Relaxed surfaces of Li7Nb9O18 (P63/mmc)

Miller indices refer to the conventional cell with roughly a = 8.8 Å, c = 10.4 Å. A slab's termination, or an adsorbate's site, needn't be the most stable one. Unless it was free, the lattice is the bulk crystal's, which may come from another functional.

A (30-31) slab (70 Li, 90 Nb and 180 O atoms), relaxed in r2SCAN with the first 116 atoms held:
340
Lattice="8.7667 0 0 4.3834 32.1807 0 0 0 26.9544" pbc="T T F"
O 2.919 12.331 11.247
O 5.848 12.331 11.247
O 4.383 1.603 11.252
O 8.767 12.288 11.288
O 4.383 23.014 11.285
O 8.767 6.847 11.605
O 8.767 28.299 11.607
O 2.919 6.867 11.661
O 5.848 6.867 11.661
O 4.383 17.595 11.655
O 7.267 17.556 11.673
O 10.267 17.556 11.673
O 5.886 28.284 11.674
O 11.648 28.284 11.674
Nb 8.767 16.142 12.145
Nb 4.383 26.868 12.146
Nb 1.438 5.405 12.186
Nb 4.383 5.412 12.158
Nb 7.329 5.405 12.186
Nb 2.935 16.133 12.18
Nb 5.832 16.133 12.18
Nb 7.33 26.859 12.186
Nb 10.203 26.859 12.186
Li 5.886 24.147 12.309
Li 11.648 24.147 12.309
Li 2.881 2.66 12.447
Li 5.886 2.66 12.447
Li 4.383 13.404 12.378
Li 7.388 13.404 12.378
Li 10.146 13.404 12.378
Nb 2.935 10.674 12.575
Nb 5.832 10.674 12.575
Nb 8.767 10.665 12.61
Nb 4.383 21.396 12.597
Nb 7.329 21.402 12.569
Nb 10.204 21.402 12.569
Nb 5.82 32.129 12.569
Nb 8.767 32.12 12.609
Nb 11.714 32.129 12.569
O 4.383 9.212 13.1
O 1.5 9.251 13.082
O 7.267 9.251 13.082
O 2.919 19.94 13.095
O 5.848 19.94 13.095
O 4.383 30.689 13.148
O 7.264 30.704 13.081
O 10.269 30.704 13.081
O 8.767 19.96 13.15
O 1.502 3.776 13.537
O 4.383 3.793 13.47
O 7.264 3.776 13.537
O 2.919 14.476 13.508
O 5.848 14.476 13.508
O 8.767 14.52 13.468
O 4.383 25.204 13.503
O 7.267 25.231 13.536
O 10.267 25.231 13.536
Li 5.886 29.212 13.538
Li 11.648 29.212 13.538
Li 4.383 18.469 13.607
Li 7.388 18.469 13.607
Li 10.146 18.469 13.607
O 2.881 0.981 13.677
O 5.886 0.981 13.677
O 8.767 0.963 13.744
Li 2.881 7.725 13.676
Li 5.886 7.725 13.676
O 4.383 11.733 13.712
O 7.267 11.706 13.678
O 10.267 11.706 13.678
O 8.767 22.418 13.747
O 5.848 22.461 13.707
O 11.686 22.461 13.707
O 1.502 6.233 14.134
O 4.383 6.248 14.066
O 7.264 6.233 14.134
O 2.919 16.997 14.12
O 5.848 16.997 14.12
O 8.767 16.977 14.064
O 4.383 27.725 14.115
O 7.267 27.686 14.132
O 10.267 27.686 14.132
Nb 2.947 4.808 14.646
Nb 5.82 4.808 14.646
Nb 8.767 4.817 14.606
Nb 4.383 15.541 14.618
Nb 7.329 15.535 14.645
Nb 10.204 15.535 14.645
Nb 5.832 26.263 14.639
Nb 8.767 26.272 14.604
Nb 11.702 26.263 14.639
Li 1.502 2.096 14.768
Li 7.265 2.096 14.768
Li 4.383 23.533 14.837
Li 7.388 23.533 14.837
Li 10.146 23.533 14.837
Li 2.881 12.79 14.906
Li 5.886 12.79 14.906
Nb 1.437 10.078 15.028
Nb 7.33 10.078 15.028
Nb 2.935 20.804 15.035
Nb 5.832 20.804 15.035
Nb 7.329 31.532 15.029
Nb 10.204 31.532 15.029
Nb 4.383 10.069 15.068
Nb 8.767 20.795 15.069
Nb 4.383 31.525 15.056
O 2.881 8.653 15.54
O 5.886 8.653 15.54
O 7.267 19.381 15.542
O 10.267 19.381 15.542
O 8.767 8.638 15.608
O 4.383 19.342 15.559
O 5.848 30.07 15.554
O 8.767 30.09 15.61
O 11.686 30.07 15.554
Nb 1.437 0.973 7.722
Nb 4.383 0.981 7.7
Nb 7.33 0.973 7.722
Nb 8.767 11.645 7.73
Nb 2.946 11.704 7.712
Nb 5.821 11.704 7.712
Nb 4.383 22.253 7.672
Nb 7.317 22.318 7.663
Nb 10.217 22.318 7.663
Li 2.859 3.974 7.943
Li 5.907 3.974 7.943
Li 8.767 25.372 7.999
Li 7.335 14.669 8.059
Li 10.199 14.669 8.059
O 1.513 10.327 8.182
O 4.383 10.301 8.184
O 7.254 10.327 8.182
O 2.869 20.967 8.188
O 5.898 20.967 8.188
O 8.767 20.952 8.209
Li 5.768 25.313 8.206
Li 11.766 25.313 8.206
O 4.383 31.729 8.204
O 7.318 31.761 8.177
O 10.216 31.761 8.177
O 5.85 23.486 8.485
O 11.683 23.486 8.485
O 2.931 2.166 8.636
O 5.836 2.166 8.636
O 7.29 12.842 8.588
O 10.244 12.842 8.588
O 8.767 15.688 8.647
O 8.767 23.544 8.567
O 8.767 2.107 8.7
O 1.513 4.933 8.743
O 4.383 4.877 8.677
O 7.254 4.933 8.743
O 4.383 12.83 8.691
O 7.297 26.312 8.714
O 10.236 26.312 8.714
O 4.383 26.406 8.691
O 2.864 15.653 8.756
O 5.903 15.653 8.756
Li 2.778 8.789 8.862
Li 5.989 8.789 8.862
Li 7.299 19.47 8.941
Li 10.234 19.47 8.941
Li 8.767 30.247 8.89
Li 5.773 30.215 8.99
Li 11.761 30.215 8.99
O 8.767 18.129 9.23
O 1.516 7.399 9.345
O 4.383 7.433 9.291
O 7.251 7.399 9.345
O 2.87 18.113 9.347
O 5.896 18.113 9.347
O 4.383 28.87 9.256
O 7.302 28.905 9.298
O 10.232 28.905 9.298
Nb 8.767 6.04 9.638
Nb 4.383 16.759 9.64
Nb 2.927 6.022 9.718
Nb 5.839 6.022 9.718
Nb 7.329 16.757 9.71
Nb 10.205 16.757 9.71
Nb 5.829 27.486 9.73
Nb 8.767 27.481 9.7
Nb 11.704 27.486 9.73
Li 1.339 3.323 10.024
Li 7.428 3.323 10.024
Li 2.947 14.082 9.98
Li 5.819 14.082 9.98
Nb 2.935 0.521 10.124
Nb 5.832 0.521 10.124
Nb 8.767 0.503 10.143
Li 4.383 3.321 10.065
Nb 4.383 11.236 10.133
Nb 7.325 11.243 10.141
Nb 10.209 11.243 10.141
Nb 5.818 21.945 10.116
Nb 8.767 21.946 10.125
Nb 11.716 21.945 10.116
Li 7.341 24.775 10.209
Li 10.192 24.775 10.209
O 2.921 9.803 10.642
O 5.846 9.803 10.642
O 7.272 20.556 10.644
O 10.262 20.556 10.644
O 5.88 31.291 10.636
O 11.654 31.291 10.636
O 8.767 9.814 10.706
O 4.383 20.535 10.707
O 8.767 31.254 10.658
O 2.917 4.344 11.049
O 5.85 4.344 11.049
O 8.767 4.413 10.991
O 4.383 15.082 11.031
O 8.767 25.84 11.017
O 7.269 15.105 11.066
O 10.264 15.105 11.066
Li 2.901 19.021 11.123
Li 5.866 19.021 11.123
O 5.883 25.826 11.064
O 11.651 25.826 11.064
O 1.493 1.582 11.175
O 7.273 1.582 11.175
Li 1.358 8.285 11.195
Li 4.383 8.284 11.182
Li 7.409 8.285 11.195
O 7.266 23.035 11.151
O 10.267 23.035 11.151
Li 7.293 29.724 11.263
Li 10.241 29.724 11.263
O 4.383 13.916 15.941
O 8.767 24.645 15.931
O 2.887 3.172 16.008
O 5.88 3.172 16.008
O 8.767 3.156 15.963
Li 1.479 7.222 15.969
Li 7.288 7.222 15.969
O 7.263 13.905 16.015
O 10.271 13.905 16.015
O 5.842 24.606 15.99
O 11.691 24.606 15.99
Li 7.39 28.651 16.026
Li 10.143 28.651 16.026
Li 2.856 17.91 16.099
Li 5.911 17.91 16.099
O 7.256 21.82 16.148
O 10.278 21.82 16.148
Li 4.383 28.661 16.05
O 4.383 0.312 16.221
O 1.475 0.386 16.178
O 7.292 0.386 16.178
O 8.767 11.038 16.226
O 2.871 11.086 16.154
O 5.896 11.086 16.154
O 4.383 21.803 16.172
O 4.383 16.37 16.535
O 8.767 27.108 16.521
O 2.893 5.625 16.591
O 5.873 5.625 16.591
O 8.767 5.667 16.567
O 7.271 16.355 16.601
O 10.263 16.355 16.601
O 5.842 27.117 16.591
O 11.691 27.117 16.591
Nb 1.451 4.217 17.072
Nb 4.383 4.212 17.06
Nb 7.316 4.217 17.072
Nb 8.767 14.944 17.059
Nb 2.944 14.95 17.077
Nb 5.822 14.95 17.077
Nb 4.383 25.675 17.089
Nb 7.321 25.683 17.067
Nb 10.213 25.683 17.067
Li 2.973 1.365 17.345
Li 5.794 1.365 17.345
Li 8.767 1.367 17.448
Li 7.207 12.093 17.377
Li 10.327 12.093 17.377
Li 6.002 22.816 17.435
Li 11.531 22.816 17.435
Nb 2.974 9.449 17.557
Nb 5.793 9.449 17.557
Nb 8.767 9.446 17.605
Nb 4.383 20.115 17.6
Nb 7.351 20.198 17.577
Nb 10.182 20.198 17.577
Nb 8.767 30.85 17.604
Nb 5.829 30.912 17.554
Nb 11.704 30.912 17.554
O 1.463 7.993 17.905
O 7.303 7.993 17.905
O 2.852 18.778 17.879
O 5.915 18.778 17.879
O 4.383 29.454 17.911
O 7.241 29.496 17.879
O 10.292 29.496 17.879
O 4.383 8.016 17.96
O 8.767 18.761 17.979
Li 2.982 6.692 18.24
Li 5.785 6.692 18.24
Li 8.767 6.662 18.34
Li 7.312 17.454 18.291
Li 10.222 17.454 18.291
O 4.383 2.578 18.449
O 1.467 10.447 18.433
O 7.3 10.447 18.433
O 2.939 21.185 18.427
O 5.828 21.185 18.427
Li 5.978 28.139 18.384
Li 11.556 28.139 18.384
O 7.309 31.915 18.433
O 10.224 31.915 18.433
O 1.454 2.58 18.468
O 7.313 2.58 18.468
O 4.383 10.413 18.481
O 2.88 13.323 18.522
O 5.887 13.323 18.522
O 8.767 13.315 18.463
O 8.767 21.154 18.515
O 4.383 24.049 18.49
O 7.268 24.069 18.499
O 10.266 24.069 18.499
O 4.383 31.904 18.483
O 4.383 5.096 19.041
O 1.454 5.088 19.066
O 7.313 5.088 19.066
O 2.893 15.741 19.128
O 5.873 15.741 19.128
O 8.767 15.8 19.057
O 4.383 26.53 19.09
O 7.266 26.504 19.092
O 10.267 26.504 19.092
Nb 2.928 3.669 19.446
Nb 5.839 3.669 19.446
Nb 4.383 14.369 19.431
Nb 8.767 25.125 19.421
Nb 8.767 3.666 19.462
Nb 7.323 14.384 19.457
Nb 10.211 14.384 19.457
Nb 5.843 25.121 19.467
Nb 11.69 25.121 19.467

A (10-11) slab (28 Li, 36 Nb and 72 O atoms), relaxed in r2SCAN with the first 56 atoms held:
136
Lattice="8.7667 0 0 4.3834 12.8959 0 0 0 27.054" pbc="T T F"
O 7.303 6.87 11.337
O 10.231 6.87 11.337
Li 3.004 8.426 11.424
Li 5.762 8.426 11.424
Li 8.767 8.426 11.424
O 7.303 9.982 11.511
O 10.231 9.982 11.511
O 4.383 9.979 11.57
Nb 5.821 11.534 11.583
Nb 8.767 11.517 11.606
Nb 11.712 11.534 11.583
O 8.767 3.339 11.837
O 2.881 3.297 11.892
O 5.886 3.297 11.892
Li 2.881 1.275 12.389
Li 5.886 1.275 12.389
O 7.303 12.079 13.038
O 10.231 12.079 13.038
O 4.383 12.023 13.059
Nb 1.437 3.828 13.311
Nb 7.33 3.828 13.311
Nb 4.383 3.852 13.277
O 8.767 5.38 13.324
O 2.881 5.341 13.381
O 5.886 5.341 13.381
Li 7.265 6.894 13.527
Li 10.269 6.894 13.527
O 5.884 8.532 13.56
O 8.767 8.489 13.561
O 11.65 8.532 13.56
Nb 7.318 10.04 13.634
Nb 10.215 10.04 13.634
Nb 4.383 10.019 13.663
O 1.5 1.809 13.938
O 4.383 1.797 13.896
O 7.267 1.809 13.938
Li 5.762 12.639 14.492
Li 8.767 12.639 14.492
Li 11.771 12.639 14.492
O 5.884 10.573 15.047
O 11.65 10.573 15.047
O 8.767 10.586 15.088
Nb 8.767 2.363 15.322
Nb 2.935 2.342 15.351
Nb 5.832 2.342 15.351
O 1.5 3.851 15.425
O 4.383 3.894 15.424
O 7.267 3.851 15.425
Li 2.881 5.488 15.458
Li 5.886 5.488 15.458
O 7.264 7.041 15.604
O 10.269 7.041 15.604
O 4.383 7.002 15.661
Nb 8.767 8.53 15.708
Nb 2.947 8.554 15.674
Nb 5.82 8.554 15.674
O 5.815 2.833 7.126
O 5.807 0.163 7.328
O 0.017 0.02 7.422
O 2.817 0.03 7.404
Nb 1.407 1.499 7.467
Nb 4.348 1.535 7.51
Nb 7.28 1.534 7.511
Li 5.741 11.518 7.533
O 5.844 6.266 7.946
O 2.929 6.169 7.998
O 8.769 6.195 7.957
Li 5.804 4.45 8.329
Li 2.969 4.354 8.644
Li 8.746 4.384 8.586
O 2.891 2.256 8.714
O 8.699 2.233 8.806
Nb 7.313 6.85 9.177
Nb 10.213 6.833 9.173
Nb 4.398 6.921 9.15
O 2.865 8.265 9.364
O 5.922 8.305 9.371
O 8.771 8.309 9.368
Li 10.424 9.788 9.44
O 5.861 11.508 9.443
Nb 5.808 0.041 9.511
Nb 2.94 0.106 9.539
Li 7.309 9.729 9.541
O 8.732 11.435 9.487
O 11.656 11.484 9.486
Nb 8.725 0.102 9.555
O 7.284 4.757 9.802
O 10.236 4.754 9.829
O 4.4 4.851 9.8
Li 1.494 2.707 10.57
Li 7.376 2.679 10.661
O 1.491 0.694 10.913
O 7.218 0.685 10.904
O 4.401 0.63 10.95
Nb 2.943 5.326 11.294
Nb 5.83 5.326 11.275
Nb 8.765 5.344 11.261
O 4.383 6.879 11.253
O 2.926 0.287 16.002
O 5.855 0.291 16.008
O 8.758 0.354 15.96
Li 7.254 11.09 16.528
Li 10.276 11.082 16.548
O 4.388 9.03 17.146
O 7.256 9.088 17.086
O 10.265 9.093 17.095
Li 10.094 4.208 17.302
Nb 1.438 0.879 17.394
Nb 4.396 0.904 17.418
Nb 7.321 0.915 17.416
O 5.839 2.429 17.444
O 8.777 2.442 17.427
Li 4.462 4.145 17.376
Li 7.359 4.163 17.384
O 2.919 2.42 17.514
O 2.915 5.524 17.588
O 5.843 5.557 17.569
O 8.76 5.553 17.633
Nb 4.342 6.995 17.805
Nb 7.376 7.027 17.795
Nb 10.203 7.03 17.753
O 8.786 11.767 18.141
O 5.875 11.655 18.21
Li 5.874 9.527 18.35
O 11.649 11.65 18.277
Li 11.632 9.512 18.378
O 5.84 7.689 18.916
O 8.765 7.612 18.981
O 2.916 7.655 18.984
Nb 4.399 12.439 19.446
Li 2.887 2.319 19.472
Nb 7.327 12.381 19.468
Nb 10.201 12.468 19.472
O 7.323 0.921 19.584
O 1.513 0.958 19.566
O 4.325 1.003 19.581

A (11-22) slab (56 Li, 72 Nb and 144 O atoms), relaxed in r2SCAN:
272
Lattice="13.6205 0 0 0 15.1844 0 0 0 28.1988" pbc="T T F"
Nb 2.951 9.39 7.345
Nb 2.997 14.427 7.42
O 1.412 3.229 7.49
Nb 3.041 4.313 7.466
O 1.336 8.299 7.498
O 1.356 13.368 7.484
O 7.984 4.415 7.835
O 7.887 9.471 7.823
O 10.498 11.674 7.783
O 8.005 14.502 7.847
O 4.063 10.806 7.959
O 4.093 0.66 8.099
O 4.13 5.789 8.127
O 10.574 6.761 8.116
Li 6.107 10.5 8.129
Li 12.295 11.691 8.141
Li 6.178 0.273 8.171
O 10.835 1.369 8.2
Li 12.531 2.193 8.167
Li 6.219 5.204 8.158
Li 12.423 6.973 8.19
Nb 2.229 1.594 8.528
Nb 2.188 6.656 8.491
Nb 2.188 11.724 8.482
Nb 9.108 0.694 8.627
Nb 9.066 10.831 8.552
O 0.302 0.829 8.744
O 7.308 1.735 8.747
Nb 9.106 5.765 8.658
O 0.323 5.878 8.726
O 0.316 10.943 8.74
O 7.174 6.799 8.794
O 7.26 11.879 8.766
Li 5.062 7.558 9.233
O 3.208 8.419 9.182
O 3.149 13.483 9.227
Li 11.758 15.093 9.218
O 3.166 3.389 9.281
O 9.843 9.377 9.546
Nb 1.215 4.151 9.583
O 9.89 4.285 9.584
Nb 1.217 9.206 9.574
Nb 1.214 14.271 9.563
O 9.944 14.383 9.6
Nb 8.011 3.446 9.702
Nb 7.986 8.517 9.66
Nb 8.03 13.57 9.701
O 12.955 3.285 9.842
O 12.947 8.351 9.842
O 6.123 4.292 9.947
O 6.061 9.324 9.918
O 12.916 13.465 9.851
O 6.143 14.439 9.948
Li 10.907 7.798 10.078
Li 4.257 15.151 10.216
Li 10.884 2.644 10.263
Li 4.148 4.966 10.324
O 2.27 5.892 10.343
O 2.277 10.943 10.329
O 2.285 0.789 10.396
O 9.104 1.746 10.397
Li 4.138 10.146 10.365
O 9.096 11.851 10.364
Li 10.827 12.741 10.406
O 9.058 6.851 10.458
Nb 0.332 1.651 10.716
Nb 0.314 6.705 10.71
Nb 0.317 11.777 10.714
Nb 7.132 0.91 10.792
Nb 7.111 5.953 10.791
Nb 7.099 11.028 10.785
O 12.026 0.82 11.009
O 12.022 5.896 11.028
O 5.142 6.76 11.024
O 12.009 10.983 11.017
O 5.179 1.679 11.077
O 5.161 11.811 11.079
Li 10.073 10.249 11.342
Li 3.259 2.62 11.396
Li 10.083 4.969 11.42
Li 3.249 12.575 11.39
Li 10.007 0.017 11.457
O 1.317 3.317 11.486
Li 3.171 7.568 11.48
O 1.311 8.371 11.484
O 1.346 13.465 11.502
O 8.056 4.281 11.61
O 8.063 9.312 11.604
O 8.069 14.411 11.613
Nb 13.025 4.208 11.812
Nb 13.014 9.268 11.807
Nb 13.031 14.323 11.837
Nb 6.173 3.376 11.878
Nb 6.155 8.451 11.88
Nb 6.175 13.511 11.883
O 11.138 3.375 12.122
O 11.082 8.428 12.11
O 4.254 9.273 12.148
O 11.139 13.51 12.14
O 4.266 4.203 12.151
O 4.226 14.352 12.156
Li 9.139 7.611 12.439
Li 2.318 15.179 12.476
O 0.428 0.824 12.668
O 7.135 1.688 12.737
O 0.363 5.907 12.657
O 7.166 6.773 12.732
O 0.366 10.964 12.657
O 7.126 11.805 12.731
Nb 12.085 6.734 12.945
Nb 5.235 0.851 13.012
Nb 12.098 1.678 12.973
Nb 5.216 5.905 13.014
Nb 5.218 10.969 13.02
Nb 12.091 11.799 12.966
O 10.152 5.888 13.236
O 10.194 0.788 13.275
O 3.294 1.7 13.285
O 3.307 6.8 13.297
O 10.184 10.919 13.26
O 3.316 11.87 13.308
Li 8.251 0.003 13.522
Li 1.409 7.6 13.498
Li 1.346 2.587 13.639
Li 8.142 4.993 13.614
Li 8.144 10.187 13.598
Li 1.338 12.579 13.635
O 13.111 3.388 13.735
O 13.118 13.497 13.745
O 6.232 4.21 13.792
O 13.105 8.423 13.771
O 6.222 9.272 13.789
O 6.246 14.348 13.845
Nb 4.298 3.405 14.123
Nb 11.171 4.187 14.076
Nb 4.286 8.47 14.114
Nb 11.167 9.259 14.066
Nb 4.302 13.518 14.133
Nb 11.183 14.306 14.085
O 9.238 3.382 14.407
O 9.223 8.428 14.354
O 9.247 13.505 14.41
O 2.364 14.354 14.428
O 2.359 4.204 14.464
O 2.352 9.28 14.454
Li 7.327 2.599 14.585
Li 0.503 5.005 14.56
Li 0.511 10.197 14.564
Li 7.325 12.59 14.601
Li 7.219 7.589 14.677
Li 0.44 15.176 14.701
O 12.162 0.792 14.902
O 12.175 5.892 14.914
O 5.276 6.804 14.924
O 12.154 10.906 14.891
O 5.286 11.857 14.939
O 5.318 1.705 14.963
Nb 10.254 1.687 15.185
Nb 3.372 5.914 15.226
Nb 10.234 6.741 15.187
Nb 3.379 10.978 15.233
Nb 10.252 11.808 15.179
Nb 3.385 0.858 15.254
O 8.303 0.819 15.467
O 1.486 1.685 15.542
O 8.334 5.904 15.462
O 1.421 6.768 15.531
O 8.344 10.972 15.467
O 1.483 11.813 15.542
Li 13.152 7.598 15.723
Li 6.331 15.166 15.76
O 11.204 3.389 16.048
O 11.244 8.425 16.043
O 4.331 4.217 16.077
O 4.331 9.267 16.059
O 11.215 13.504 16.051
O 4.387 14.349 16.089
Nb 9.297 4.216 16.321
Nb 9.295 9.266 16.316
Nb 9.315 14.325 16.319
Nb 2.444 3.385 16.387
Nb 2.438 8.454 16.362
Nb 2.456 13.508 16.392
O 7.413 3.312 16.589
O 7.401 8.365 16.586
O 7.407 13.464 16.594
Li 12.299 0.025 16.719
O 0.532 4.275 16.713
Li 5.462 7.576 16.742
O 0.503 9.311 16.697
O 0.538 14.406 16.715
Li 5.386 2.623 16.779
Li 12.211 4.973 16.802
Li 12.221 10.202 16.809
Li 5.396 12.528 16.857
O 10.29 5.913 17.121
O 10.308 10.965 17.119
O 10.327 0.832 17.175
O 3.447 1.697 17.171
O 3.444 6.773 17.19
O 3.461 11.793 17.181
Nb 8.359 1.639 17.408
Nb 8.338 6.682 17.407
Nb 8.37 11.748 17.413
Nb 1.535 0.888 17.489
Nb 1.517 5.941 17.483
Nb 1.533 10.999 17.485
O 6.411 0.741 17.741
O 6.365 5.846 17.802
O 13.184 6.803 17.803
Li 4.643 10.035 17.793
O 6.373 10.926 17.835
Li 11.331 12.63 17.834
O 13.2 1.7 17.856
Li 11.321 2.627 17.874
Li 4.585 4.948 17.936
O 13.193 11.834 17.87
Li 11.212 7.625 17.983
Li 4.563 14.978 18.121
O 9.346 3.3 18.252
O 9.326 8.337 18.25
O 2.553 9.312 18.348
O 9.409 13.452 18.281
O 2.514 4.307 18.356
O 2.522 14.426 18.357
Nb 7.458 4.146 18.497
Nb 7.439 9.207 18.498
Nb 7.484 14.26 18.539
O 5.579 3.307 18.615
Nb 0.634 3.441 18.615
O 5.526 8.394 18.599
Nb 0.635 8.506 18.636
Nb 0.632 13.571 18.625
O 5.627 13.399 18.652
O 12.303 4.204 18.917
Li 10.407 0.035 18.966
Li 3.712 7.684 18.981
O 12.321 9.293 18.972
O 12.262 14.358 19.016
O 8.296 0.794 19.405
O 8.209 10.898 19.433
O 1.526 1.714 19.473
Nb 6.364 1.827 19.541
O 8.162 5.857 19.452
O 1.547 6.763 19.455
O 1.533 11.834 19.459
Nb 6.362 6.898 19.572
Nb 6.404 11.945 19.646
Nb 13.282 0.936 19.708
Nb 13.24 5.998 19.67
Nb 13.281 11.053 19.717
Li 3.046 0.619 20.009
Li 9.251 2.389 20.041
Li 2.938 5.399 20.032
O 4.634 6.224 19.999
Li 9.292 7.319 20.028
O 4.895 0.831 20.082
O 11.339 1.803 20.072
O 11.376 6.932 20.1
Li 3.174 11.086 20.058
Li 9.363 12.277 20.07
O 11.407 11.97 20.24
O 7.486 3.177 20.364
O 7.465 8.274 20.352
O 4.972 11.103 20.416
O 7.583 13.305 20.375
Nb 12.428 3.279 20.732
O 0.437 4.363 20.709
O 0.493 9.408 20.715
O 0.513 14.478 20.7
Nb 12.473 8.35 20.779
Nb 12.518 13.386 20.853

A (10-11) slab (28 Li, 36 Nb and 72 O atoms), relaxed in r2SCAN with the first 60 atoms held:
136
Lattice="8.7667 0 0 4.3834 12.8959 0 0 0 26.9079" pbc="T T F"
Nb 8.767 5.335 11.241
Nb 2.946 5.318 11.264
Nb 5.821 5.318 11.264
O 4.383 6.873 11.277
O 7.303 6.87 11.337
O 10.231 6.87 11.337
Li 3.004 8.426 11.424
Li 5.762 8.426 11.424
Li 8.767 8.426 11.424
O 7.303 9.982 11.511
O 10.231 9.982 11.511
O 4.383 9.979 11.57
Nb 5.821 11.534 11.583
Nb 8.767 11.517 11.606
Nb 11.712 11.534 11.583
O 8.767 3.339 11.837
O 2.881 3.297 11.892
O 5.886 3.297 11.892
Li 2.881 1.275 12.389
Li 5.886 1.275 12.389
O 7.303 12.079 13.038
O 10.231 12.079 13.038
O 4.383 12.023 13.059
Nb 1.437 3.828 13.311
Nb 7.33 3.828 13.311
Nb 4.383 3.852 13.277
O 8.767 5.38 13.324
O 2.881 5.341 13.381
O 5.886 5.341 13.381
Li 7.265 6.894 13.527
Li 10.269 6.894 13.527
O 5.884 8.532 13.56
O 8.767 8.489 13.561
O 11.65 8.532 13.56
Nb 7.318 10.04 13.634
Nb 10.215 10.04 13.634
Nb 4.383 10.019 13.663
O 1.5 1.809 13.938
O 4.383 1.797 13.896
O 7.267 1.809 13.938
Li 5.762 12.639 14.492
Li 8.767 12.639 14.492
Li 11.771 12.639 14.492
O 5.884 10.573 15.047
O 11.65 10.573 15.047
O 8.767 10.586 15.088
Nb 8.767 2.363 15.322
Nb 2.935 2.342 15.351
Nb 5.832 2.342 15.351
O 1.5 3.851 15.425
O 4.383 3.894 15.424
O 7.267 3.851 15.425
Li 2.881 5.488 15.458
Li 5.886 5.488 15.458
O 7.264 7.041 15.604
O 10.269 7.041 15.604
O 4.383 7.002 15.661
Nb 8.767 8.53 15.708
Nb 2.947 8.554 15.674
Nb 5.82 8.554 15.674
Nb 4.383 1.35 7.397
Nb 1.449 1.393 7.402
Nb 7.318 1.393 7.402
O 4.383 12.724 7.357
O 7.26 12.801 7.352
O 10.273 12.801 7.352
Li 5.912 11.466 7.554
Li 11.621 11.466 7.554
O 8.767 6.167 7.949
O 2.928 6.143 7.978
O 5.839 6.143 7.978
O 2.901 2.191 8.612
O 5.866 2.191 8.612
Li 2.968 4.284 8.618
Li 5.799 4.284 8.618
Li 8.767 4.324 8.559
O 8.767 2.188 8.717
Nb 4.383 6.881 9.145
Nb 7.312 6.811 9.163
Nb 10.221 6.811 9.163
O 2.853 8.267 9.324
O 5.914 8.267 9.324
O 8.767 8.301 9.356
Nb 2.954 0.091 9.515
Nb 5.813 0.091 9.515
Nb 8.767 0.094 9.532
O 8.767 11.438 9.505
O 5.881 11.474 9.451
O 11.652 11.474 9.451
Li 7.272 9.684 9.563
Li 10.261 9.684 9.563
O 7.297 4.736 9.813
O 10.236 4.736 9.813
O 4.383 4.828 9.811
Li 1.471 2.697 10.56
Li 7.296 2.697 10.56
O 1.503 0.686 10.887
O 7.264 0.686 10.887
O 4.383 0.633 10.957
O 2.915 0.291 16.017
O 5.852 0.291 16.017
O 8.767 0.355 15.973
Li 7.262 11.081 16.541
Li 10.272 11.081 16.541
O 4.383 9.022 17.149
O 7.262 9.086 17.092
O 10.271 9.086 17.092
Nb 1.446 0.91 17.411
Nb 4.383 0.925 17.432
Nb 7.321 0.91 17.411
O 2.914 2.42 17.443
O 5.853 2.42 17.443
O 8.767 2.442 17.43
Li 7.373 4.146 17.396
Li 10.161 4.146 17.396
Li 4.383 4.085 17.477
O 2.92 5.543 17.571
O 5.846 5.543 17.571
O 8.767 5.545 17.628
Nb 4.383 6.981 17.802
Nb 7.355 7.014 17.773
Nb 10.179 7.014 17.773
O 8.767 11.766 18.157
O 5.885 11.624 18.293
O 11.648 11.624 18.293
Li 5.894 9.505 18.373
Li 11.64 9.505 18.373
O 2.92 7.661 18.944
O 5.846 7.661 18.944
O 8.767 7.6 18.975
Nb 4.383 12.427 19.45
Nb 7.346 12.447 19.475
Nb 10.188 12.447 19.475
O 1.453 0.879 19.595
O 7.314 0.879 19.595
O 4.383 0.962 19.561
